Relaxed structures from a DFT study of the asymmetric 61.9° grain boundary (1 -5 5)/(-7 -1 1) (Σ17) in fluorite CoSi2

They can include metastable forms and reference structures, such as a clean host or a free molecule. Learned potentials proposed many of the starting structures, and made any amorphous part.

A form of the boundary (86 Co and 172 Si atoms), relaxed in r2SCAN:
258
Lattice="7.5173 0 0.0008 1.8793 13.4211 -0.0091 0.0149 -1.3145 32.2919" pbc="T T T"
Co 0.94 6.711 0
Co 4.698 6.711 0
Si 2.816 8.015 0.123
Si 6.576 8.015 0.128
Si 2.821 10.655 0.451
Si 6.579 10.651 0.458
Co 4.699 11.96 0.72
Co 8.457 11.959 0.718
Si 2.818 13.268 0.921
Si 6.577 13.267 0.918
Si 4.705 2.51 1.35
Si 0.946 2.501 1.358
Co 2.824 3.866 1.569
Co 6.585 3.867 1.578
Si 0.945 5.197 1.772
Si 4.702 5.195 1.771
Si 4.706 7.769 2.031
Si 8.467 7.773 2.028
Co 2.829 9.082 2.128
Co 6.584 9.074 2.135
Si 8.462 10.39 2.35
Si 4.707 10.393 2.35
Si 8.465 12.948 2.807
Si 4.706 12.955 2.806
Co 0.944 0.826 3.006
Co 4.709 0.841 2.989
Si 2.824 2.168 3.126
Si 6.585 2.173 3.139
Si 2.827 4.949 3.561
Si 6.59 4.952 3.569
Co 0.951 6.369 3.94
Co 4.708 6.356 3.944
Si 2.831 7.7 3.933
Si 6.586 7.691 3.939
Si 2.831 10.24 4.013
Si 6.583 10.228 4.015
Co 4.714 11.382 4.578
Co 8.457 11.368 4.585
Si 2.823 12.747 4.732
Si 6.59 12.773 4.699
Si 0.945 1.877 5.018
Si 4.713 1.909 5.008
Co 2.814 3.197 5.14
Co 6.602 3.211 5.164
Si 0.954 4.474 5.241
Si 4.703 4.458 5.246
Si 4.709 7.904 5.658
Si 8.47 7.911 5.656
Co 2.833 9.205 5.949
Co 6.589 9.207 5.972
Si 4.801 12.521 6.555
Si 8.376 12.517 6.557
Si 2.794 1.73 6.832
Co 0.958 6.03 6.826
Co 4.7 6.022 6.827
Co 0.945 0.3 6.925
Co 4.718 0.478 6.897
Si 6.626 1.768 6.877
Si 2.827 4.726 6.872
Si 6.589 4.732 6.898
Si 2.831 7.291 7.272
Si 6.586 7.259 7.291
Si 4.775 10.05 7.295
Si 8.397 10.053 7.292
Co 6.581 11.474 7.691
Si 2.825 11.676 7.961
Co 2.829 9.511 8.454
Si 4.696 1.943 8.578
Co 6.587 9.208 8.558
Si 0.968 1.794 8.678
Si 2.799 3.564 8.841
Si 6.603 3.629 8.945
Si 0.897 5.619 9.056
Si 4.754 5.617 9.061
Si 4.715 -0.341 9.178
Co 0.949 -0.233 9.522
Si 6.587 7.293 9.749
Si 2.831 7.491 9.664
Si 4.696 9.171 9.925
Si 8.479 9.172 9.924
Co 0.967 3.527 10.139
Co 4.681 3.487 10.133
Si 6.586 10.852 10.195
Si 2.828 11.011 10.342
Co 2.838 5.258 10.552
Si 4.673 12.883 10.738
Si 8.5 12.885 10.737
Co 4.655 7.043 10.912
Co 8.524 7.041 10.909
Si 0.949 1.341 11.169
Si 4.705 1.37 11.178
Si 6.594 3.179 11.523
Si 2.81 3.097 11.553
Co 4.742 10.751 11.585
Co 8.43 10.753 11.584
Si 0.876 4.989 11.943
Si 4.776 4.979 11.935
Si 6.588 6.832 12.259
Si 2.83 6.903 12.329
Co 2.854 1.027 12.41
Co 6.563 1.061 12.388
Si 4.711 8.681 12.589
Si 8.464 8.682 12.587
Si 2.825 10.532 12.931
Si 6.589 10.518 12.957
Co 2.825 4.743 13.121
Co 6.583 4.716 13.214
Si 4.713 12.325 13.318
Si 8.46 12.344 13.309
Si 0.942 0.778 13.713
Si 4.713 0.781 13.754
Co 6.591 8.411 13.89
Co 2.826 8.46 13.914
Si 2.833 2.618 14.109
Si 6.582 2.604 14.118
Si 0.965 4.457 14.493
Si 4.685 4.456 14.492
Co 2.824 12.1 14.622
Co 6.591 12.098 14.636
Si 2.827 6.322 14.847
Si 6.587 6.316 14.851
Si 4.711 8.152 15.197
Si 8.465 8.16 15.209
Co 0.957 2.347 15.395
Co 4.698 2.36 15.418
Si 2.826 10.015 15.592
Si 6.591 9.994 15.564
Si 4.705 11.84 15.946
Si 8.467 11.845 15.954
Co 0.949 6.042 16.145
Co 4.708 6.042 16.145
Si 0.948 0.239 16.336
Si 4.71 0.244 16.345
Si 2.824 2.09 16.727
Si 6.589 2.07 16.698
Co 4.717 9.724 16.873
Co 8.458 9.737 16.896
Si 0.951 3.925 17.081
Si 4.704 3.932 17.094
Si 2.828 5.768 17.44
Si 6.588 5.762 17.444
Co 2.824 -0.014 17.655
Co 6.591 -0.015 17.669
Si 4.73 7.628 17.799
Si 8.45 7.628 17.798
Si 2.833 9.481 18.173
Si 6.582 9.467 18.182
Co 6.589 3.625 18.377
Co 2.824 3.673 18.401
Si 4.702 11.303 18.537
Si 8.473 11.307 18.578
Si 0.955 -0.26 18.982
Si 4.702 -0.241 18.973
Co 2.833 7.368 19.077
Co 6.59 7.341 19.17
Si 2.826 1.566 19.334
Si 6.59 1.553 19.36
Si 0.951 3.402 19.704
Si 4.704 3.403 19.702
Co 2.852 11.023 19.903
Co 6.562 11.058 19.881
Si 6.585 5.181 19.962
Si 2.827 5.252 20.032
Si 8.539 7.095 20.348
Si 4.639 7.105 20.356
Co 0.985 1.331 20.707
Co 4.673 1.333 20.706
Si 6.605 8.988 20.738
Si 2.821 8.905 20.768
Si 4.71 10.714 21.113
Si 8.466 10.744 21.122
Co 0.891 5.043 21.382
Co 4.76 5.041 21.379
Si 0.915 -0.8 21.554
Si 4.742 -0.799 21.553
Co 6.577 6.827 21.739
Si 6.588 1.073 21.949
Si 2.829 1.232 22.096
Co 4.734 8.597 22.158
Co 8.448 8.558 22.152
Si 0.937 2.913 22.367
Si 4.719 2.914 22.366
Si 2.828 4.792 22.542
Si 6.585 4.593 22.627
Co 8.466 12.317 22.769
Si 4.7 12.425 23.113
Si 4.661 6.468 23.23
Si 8.518 6.465 23.235
Si 2.812 8.455 23.346
Si 6.616 8.521 23.45
Si 8.447 10.29 23.612
Co 2.829 2.876 23.733
Si 4.719 10.141 23.713
Co 6.587 2.573 23.837
Si 6.59 0.408 24.33
Co 2.834 0.61 24.6
Si 1.018 2.031 24.999
Si 4.64 2.035 24.996
Si 2.829 4.826 25
Si 6.584 4.793 25.019
Si 2.826 7.353 25.393
Si 6.589 7.358 25.419
Si 2.789 10.316 25.414
Co 4.697 11.606 25.394
Co 8.471 11.784 25.366
Co 4.715 6.063 25.464
Co 8.457 6.054 25.465
Si 6.621 10.354 25.459
Si 1.039 -0.433 25.734
Si 4.614 -0.437 25.736
Co 2.826 2.877 26.319
Co 6.582 2.879 26.342
Si 0.945 4.174 26.635
Si 4.706 4.18 26.633
Si 4.712 7.626 27.045
Si 8.461 7.61 27.05
Co 2.813 8.873 27.127
Co 6.601 8.887 27.151
Si 4.702 10.175 27.282
Si 8.47 10.207 27.273
Si 2.825 -0.688 27.592
Si 6.592 -0.663 27.559
Co 0.958 0.717 27.706
Co 4.701 0.702 27.713
Si 6.584 1.844 28.278
Si 2.832 1.856 28.276
Co 4.707 5.728 28.347
Si 2.829 4.393 28.352
Si 6.584 4.384 28.357
Co 8.464 5.715 28.351
Si 2.825 7.132 28.722
Si 6.588 7.135 28.73
Si 2.83 9.911 29.152
Si 6.591 9.916 29.165
Co 4.706 11.243 29.302
Co 8.471 11.258 29.285
Si 0.95 -0.864 29.484
Si 4.71 -0.871 29.484
Si 0.953 1.694 29.941
Si 4.708 1.692 29.941
Co 2.831 3.01 30.156
Co 6.586 3.003 30.162
Si 0.948 4.311 30.263
Si 4.709 4.315 30.26
Si 4.713 6.889 30.52
Si 8.47 6.887 30.519
Co 2.831 8.217 30.712
Co 6.591 8.218 30.722
Si 4.71 9.575 30.941
Si 8.469 9.584 30.933
Si 2.838 -1.183 31.373
Si 6.597 -1.183 31.37
Co 0.958 0.125 31.573
Co 4.716 0.124 31.571
Si 2.836 1.433 31.833
Si 6.594 1.43 31.84
Si 2.839 4.069 32.163
Si 6.599 4.069 32.168

A form of the boundary (78 Co and 156 Si atoms), relaxed in r2SCAN:
234
Lattice="7.5173 0 0.0007 1.8793 13.4211 -0.0047 -3.7451 6.1384 29.4152" pbc="T T T"
Si 3.762 1.309 0.229
Si 7.521 1.308 0.229
Co 1.883 2.679 0.419
Co 5.642 2.679 0.405
Si 3.762 4.013 0.709
Si 7.52 4.014 0.707
Si 3.762 6.584 0.959
Si 7.52 6.585 0.958
Co 1.881 7.913 1.017
Co 5.639 7.915 1.014
Si 3.758 9.215 1.261
Si 7.519 9.217 1.252
Si 3.762 11.736 1.688
Si 7.52 11.741 1.679
Co 1.884 13.042 1.863
Co 5.636 13.043 1.863
Si 1.88 0.987 1.991
Si 5.639 0.986 1.983
Si 1.885 3.773 2.439
Si 5.644 3.767 2.429
Si 1.883 6.505 2.839
Si 5.643 6.509 2.836
Co 3.765 5.18 2.856
Co 7.522 5.18 2.855
Si 1.879 9.016 2.918
Si 5.644 9.02 2.912
Co 7.519 10.117 3.521
Co 3.76 10.092 3.555
Si 1.885 11.56 3.585
Si 5.636 11.56 3.587
Si 1.891 14.149 3.855
Si 5.639 14.149 3.854
Co 5.643 2.049 3.996
Co 1.884 2.057 4.017
Si 0.001 3.298 4.139
Si 3.766 3.298 4.139
Si 3.767 6.706 4.58
Si 7.526 6.708 4.581
Co 1.892 7.984 4.859
Co 5.646 7.993 4.854
Si 7.523 11.343 5.36
Si 3.762 11.356 5.371
Co 1.887 12.678 5.665
Co 5.64 12.68 5.665
Si 7.522 14.019 5.652
Si 3.763 14.061 5.708
Si 1.885 3.52 5.818
Si 5.644 3.509 5.793
Co -0.001 4.825 5.76
Co 3.771 4.824 5.76
Si 3.76 8.949 5.997
Si 7.527 8.947 6.009
Si 1.885 6.11 6.214
Si 5.643 6.109 6.194
Si 1.89 11.017 7.326
Si 5.639 11.026 7.33
Co 3.764 12.444 7.329
Co 7.524 12.423 7.313
Co 1.887 8.509 7.394
Co 5.64 8.573 7.363
Si 5.643 2.345 7.795
Si 1.868 13.746 7.788
Si 5.663 13.75 7.784
Si 1.884 2.433 7.891
Si 0.017 4.424 7.988
Si 3.751 4.424 7.989
Si 5.644 6.443 8.522
Si 1.886 6.334 8.573
Si 0.004 8.144 8.8
Si 3.765 8.144 8.805
Co -0.026 2.296 9.057
Co 3.794 2.295 9.057
Si 1.885 9.812 9.353
Si 5.644 9.819 9.354
Co 5.643 4.122 9.478
Si 3.771 11.808 9.509
Si 7.522 11.806 9.494
Co -0.03 5.961 9.753
Co 3.801 5.961 9.754
Si 1.882 13.635 10.196
Si 5.647 13.636 10.196
Si 3.762 15.443 10.451
Si 7.523 15.36 10.484
Co 0.009 9.689 10.552
Co 3.762 9.692 10.553
Si 0.086 3.867 10.808
Si 3.685 3.866 10.809
Si 1.885 5.708 11.133
Si 5.644 5.782 11.2
Co 3.765 13.294 11.333
Co 7.522 13.254 11.346
Si 0.003 7.564 11.493
Si 3.768 7.563 11.493
Si 1.887 9.4 11.917
Si 5.642 9.405 11.915
Co 5.645 3.611 12.02
Co 1.886 3.584 12.105
Si 0.009 11.188 12.325
Si 3.766 11.21 12.314
Si 1.889 13.047 12.697
Si 5.639 13.05 12.696
Co 1.886 7.277 12.783
Co 5.644 7.309 12.823
Si 3.767 14.893 13.045
Si 7.525 14.902 13.028
Si -0.011 3.333 13.399
Si 3.78 3.333 13.399
Co 1.893 10.956 13.608
Co 5.64 10.96 13.608
Si 5.646 5.181 13.749
Si 1.889 5.177 13.765
Si 0.012 7.013 14.117
Si 3.759 7.012 14.118
Co 1.875 14.648 14.334
Co 5.659 14.647 14.337
Si 1.89 8.837 14.496
Si 5.646 8.856 14.519
Si 0.006 10.703 14.892
Si 3.762 10.722 14.916
Co -0.007 4.912 15.075
Co 3.777 4.911 15.078
Si 1.893 12.548 15.293
Si 5.639 12.547 15.295
Si 3.762 14.382 15.646
Si 0.006 14.379 15.662
Co 0.012 8.599 15.803
Co 3.758 8.604 15.803
Si 1.871 16.226 16.012
Si 5.662 16.226 16.012
Si -1.874 4.658 16.383
Si 1.884 4.667 16.366
Co 0.008 12.251 16.588
Co 3.765 12.282 16.628
Si 0.013 6.51 16.715
Si 3.763 6.513 16.714
Si 1.885 8.35 17.098
Si 5.643 8.371 17.086
Co 3.766 15.975 17.306
Co 0.007 15.949 17.392
Si 0.01 10.154 17.497
Si 3.764 10.16 17.495
Si 1.884 11.996 17.918
Si 5.648 11.996 17.919
Co -1.87 6.305 18.065
Co 1.886 6.265 18.078
Si 0.007 13.778 18.211
Si 3.767 13.851 18.278
Si 1.966 15.693 18.603
Si 5.566 15.692 18.604
Si -1.872 4.2 18.928
Co 1.89 9.867 18.859
Co 5.643 9.871 18.859
Si 1.889 4.117 18.96
Si 0.005 5.924 19.216
Si 3.769 5.925 19.215
Co 1.85 13.599 19.657
Co 5.681 13.598 19.659
Si -1.87 7.753 19.917
Si 1.88 7.751 19.902
Co 0.009 15.438 19.933
Si 0.008 9.74 20.058
Si 3.766 9.748 20.059
Co 1.857 17.265 20.354
Co 5.678 17.263 20.355
Si 1.886 11.415 20.606
Si 5.647 11.415 20.611
Si 3.766 13.226 20.838
Si 0.008 13.116 20.889
Si 1.901 15.135 21.422
Si 5.634 15.136 21.423
Si 3.768 17.126 21.52
Si -0.011 5.809 21.628
Si 3.784 5.813 21.624
Si 0.009 17.214 21.616
Co 0.012 10.986 22.048
Co 3.764 11.05 22.017
Co -1.873 7.137 22.098
Co 1.888 7.116 22.082
Si 0.012 8.533 22.082
Si 3.762 8.543 22.085
Si 3.767 13.45 23.197
Si 0.008 13.45 23.218
Si -1.876 10.613 23.403
Si 1.891 10.611 23.414
Si 3.766 16.04 23.594
Si 0.007 16.051 23.618
Si 1.889 5.499 23.703
Co 0.012 6.88 23.747
Co 3.764 6.881 23.746
Co 1.881 14.735 23.651
Co 5.652 14.734 23.651
Si -1.871 5.541 23.759
Si 1.889 8.203 24.04
Si -1.872 8.216 24.051
Co 0.005 11.566 24.557
Co 3.76 11.575 24.552
Si -1.875 12.851 24.83
Si 1.884 12.853 24.831
Si 1.886 16.262 25.272
Si 5.65 16.262 25.272
Co 0.008 17.511 25.415
Co 3.767 17.503 25.395
Si 0.013 5.41 25.557
Si 3.761 5.41 25.557
Si 0.016 7.999 25.824
Si 3.766 8 25.826
Co -1.867 9.442 25.89
Co 1.891 9.468 25.856
Si 0.008 10.54 26.499
Si 3.772 10.544 26.493
Si 0.008 13.05 26.575
Si 3.768 13.054 26.572
Co -1.87 14.379 26.556
Co 1.886 14.379 26.555
Si 0.008 15.793 26.982
Si 3.766 15.786 26.972
Si 0.013 18.573 27.429
Si 3.771 18.572 27.42
Co 0.015 6.517 27.548
Co 3.767 6.517 27.548
Si -1.869 7.819 27.732
Si 1.89 7.823 27.723
Si 1.893 10.345 28.15
Si -1.868 10.342 28.159
Co 0.012 11.645 28.397
Co 3.77 11.647 28.394
Si -1.869 12.974 28.453
Si 1.889 12.975 28.452
Si -1.868 15.545 28.704
Si 1.89 15.546 28.702
Co 0.01 16.88 29.006
Co 3.769 16.88 28.992
Si -1.87 18.252 29.182
Si 1.89 18.251 29.182

A form of the boundary (78 Co and 156 Si atoms), relaxed in r2SCAN:
234
Lattice="7.5173 0 0.0074 1.8793 13.4211 0.0011 -3.7889 6.168 29.3678" pbc="T T T"
Si 3.76 1.31 0.231
Si 7.521 1.305 0.231
Co 1.881 2.669 0.434
Co 5.641 2.67 0.417
Si 3.759 4.004 0.721
Si 7.518 4.005 0.72
Si 3.761 6.584 0.976
Si 7.522 6.584 0.973
Co 1.882 7.912 1.009
Co 5.641 7.91 1.004
Si 3.761 9.217 1.249
Si 7.519 9.22 1.233
Si 3.764 11.744 1.681
Si 7.522 11.753 1.667
Co 1.891 13.052 1.882
Co 5.634 13.055 1.872
Si 1.882 0.994 2.018
Si 5.64 0.984 2.002
Si 5.643 3.742 2.445
Si 1.883 3.746 2.46
Si 1.878 6.504 2.829
Si 5.639 6.507 2.825
Co 3.763 5.164 2.86
Co 7.516 5.166 2.86
Si 1.885 9.036 2.899
Si 5.645 9.036 2.893
Co 3.77 10.118 3.541
Co 7.517 10.158 3.471
Si 1.913 11.561 3.596
Si 5.616 11.566 3.585
Si 1.904 14.12 3.904
Si 5.632 14.131 3.889
Co 5.649 2.018 4.028
Co 1.884 2.026 4.064
Si 0.004 3.283 4.158
Si 3.765 3.281 4.159
Si 3.759 6.713 4.556
Si 7.514 6.718 4.555
Co 1.884 7.982 4.815
Co 5.625 8.006 4.828
Si 7.514 11.36 5.32
Si 3.787 11.365 5.449
Co -0.008 4.854 5.736
Co 3.766 4.851 5.741
Co 5.603 12.653 5.74
Si 7.52 14.014 5.708
Si 5.642 3.548 5.779
Si 1.882 3.553 5.808
Co 1.923 12.617 5.776
Si 3.77 14.024 5.826
Si 3.757 8.969 6.01
Si 7.495 8.954 6.015
Si 1.875 6.117 6.197
Si 5.638 6.127 6.182
Si 1.848 10.577 6.906
Si 5.759 10.892 7.208
Co 5.635 8.544 7.343
Co 7.485 12.372 7.331
Co 1.86 8.373 7.35
Si 1.869 14.058 7.605
Si 5.762 13.851 7.702
Si 1.876 2.433 7.844
Si 5.622 2.387 7.762
Si 0.023 4.486 7.964
Si 3.739 4.464 7.968
Si 5.629 6.448 8.527
Co 2.053 12.058 8.474
Si 1.869 6.305 8.585
Si 0.001 8.148 8.791
Si 3.744 8.134 8.805
Co 3.774 2.331 9.026
Co -0.035 2.395 9.042
Si 1.914 9.892 9.284
Si 5.597 9.854 9.322
Co 5.626 4.165 9.455
Si 7.593 11.795 9.558
Si 3.861 11.762 9.674
Co -0.047 5.983 9.76
Co 3.783 5.964 9.756
Si 1.914 13.639 10.112
Si 5.606 13.626 10.109
Si 7.521 15.378 10.433
Si 3.751 15.468 10.433
Co -0.016 9.68 10.508
Co 3.762 9.612 10.582
Si 0.075 3.897 10.806
Si 3.673 3.873 10.792
Si 1.87 5.735 11.135
Si 5.631 5.799 11.196
Co 7.491 13.301 11.299
Co 3.777 13.366 11.377
Si 3.754 7.538 11.514
Si -0.009 7.577 11.492
Si 1.865 9.409 11.877
Si 5.648 9.394 11.906
Co 5.633 3.626 11.992
Co 1.877 3.618 12.096
Si 0.006 11.215 12.257
Si 3.75 11.228 12.263
Si 1.867 13.069 12.642
Si 5.649 13.085 12.681
Co 1.866 7.297 12.792
Co 5.639 7.309 12.837
Si 3.761 14.938 13.043
Si 7.515 14.922 12.991
Si -0.026 3.343 13.372
Si 3.774 3.357 13.381
Co 1.876 10.971 13.563
Co 5.64 10.978 13.559
Si 5.634 5.187 13.737
Si 1.88 5.196 13.762
Si 0.002 7.031 14.125
Si 3.745 7.039 14.122
Co 1.86 14.663 14.308
Co 5.659 14.684 14.327
Si 1.884 8.865 14.497
Si 5.634 8.881 14.511
Si -0.026 10.709 14.866
Si 3.724 10.724 14.88
Co -0.051 4.906 15.049
Co 3.748 4.926 15.068
Si 1.862 12.55 15.255
Si 5.606 12.558 15.252
Si -0.027 14.402 15.64
Si 3.727 14.393 15.614
Co -0.032 8.611 15.817
Co 3.731 8.618 15.814
Si 1.833 16.232 15.995
Si 5.633 16.246 16.004
Si 1.846 4.652 16.333
Si -1.907 4.667 16.385
Co -0.031 12.281 16.54
Co 3.742 12.292 16.584
Si -0.042 6.504 16.695
Si 3.74 6.52 16.734
Si 1.857 8.361 17.113
Si 5.602 8.374 17.119
Co 3.731 15.971 17.281
Co -0.026 15.963 17.385
Si -0.041 10.195 17.47
Si 3.743 10.18 17.499
Si 5.617 12.012 17.885
Si 1.853 12.051 17.862
Co 1.831 6.223 17.999
Co -1.883 6.288 18.077
Si -0.024 13.79 18.18
Si 3.738 13.854 18.242
Si 1.934 15.716 18.584
Si 5.533 15.692 18.571
Co 1.846 9.977 18.794
Si 1.857 4.121 18.943
Si -1.913 4.212 18.943
Co 5.624 9.909 18.869
Si 0.002 5.963 19.268
Si 3.694 5.951 19.264
Co 1.824 13.625 19.621
Co 5.654 13.606 19.616
Si 1.747 7.827 19.702
Si -1.985 7.794 19.818
Co -0.018 15.424 19.921
Si 0.011 9.735 20.054
Si 3.694 9.697 20.092
Co 5.643 17.194 20.335
Co 1.834 17.258 20.35
Si 5.607 11.441 20.585
Si 1.863 11.455 20.571
Si -0.022 13.141 20.85
Si 3.739 13.284 20.792
Co 3.554 7.531 20.902
Si 1.869 15.125 21.408
Si 5.585 15.103 21.412
Si 3.732 17.156 21.532
Si -0.015 17.202 21.615
Si -0.154 5.738 21.674
Si 3.738 5.532 21.771
Co -1.877 7.217 22.046
Co -0.027 11.045 22.033
Co 3.748 11.216 22.026
Si -0.151 8.697 22.168
Si 3.76 9.012 22.47
Si -0.03 13.462 23.194
Si 3.732 13.472 23.179
Si -1.887 10.635 23.362
Si 1.85 10.62 23.366
Si 1.838 5.565 23.55
Co 0.005 6.936 23.636
Co 3.685 6.972 23.6
Co 1.842 14.738 23.636
Co 5.615 14.735 23.64
Si -0.034 16.041 23.597
Si 3.725 16.037 23.568
Si -1.913 5.575 23.668
Si 1.82 8.224 23.927
Si -1.907 8.229 24.056
Co -0.018 11.583 24.548
Co 3.724 11.607 24.561
Si -1.906 12.871 24.821
Si 1.848 12.876 24.82
Si 1.843 16.308 25.217
Si 5.604 16.306 25.218
Co -0.041 17.571 25.349
Co 3.724 17.563 25.312
Si -0.024 5.458 25.487
Si 3.704 5.469 25.472
Si -0.008 8.023 25.792
Si 3.694 8.028 25.78
Co 1.837 9.471 25.835
Co -1.909 9.431 25.906
Si -0.038 10.554 26.483
Si 3.723 10.553 26.477
Si 3.73 13.085 26.547
Co -1.909 14.423 26.517
Co 1.844 14.425 26.517
Si -0.031 13.082 26.552
Si -0.035 15.847 26.931
Si 3.725 15.843 26.916
Si -0.032 18.605 27.374
Si 3.726 18.595 27.358
Co -0.026 6.535 27.504
Co 3.717 6.537 27.494
Si -1.914 7.836 27.71
Si 1.844 7.846 27.696
Si -1.911 10.37 28.143
Si 1.847 10.372 28.127
Co -0.034 11.679 28.372
Co 3.726 11.677 28.368
Si -1.914 13.005 28.404
Si 1.846 13.005 28.401
Si -1.911 15.584 28.656
Si 1.848 15.585 28.655
Co 3.727 16.92 28.942
Co -0.033 16.919 28.959
Si -1.913 18.284 29.145
Si 1.847 18.279 29.146
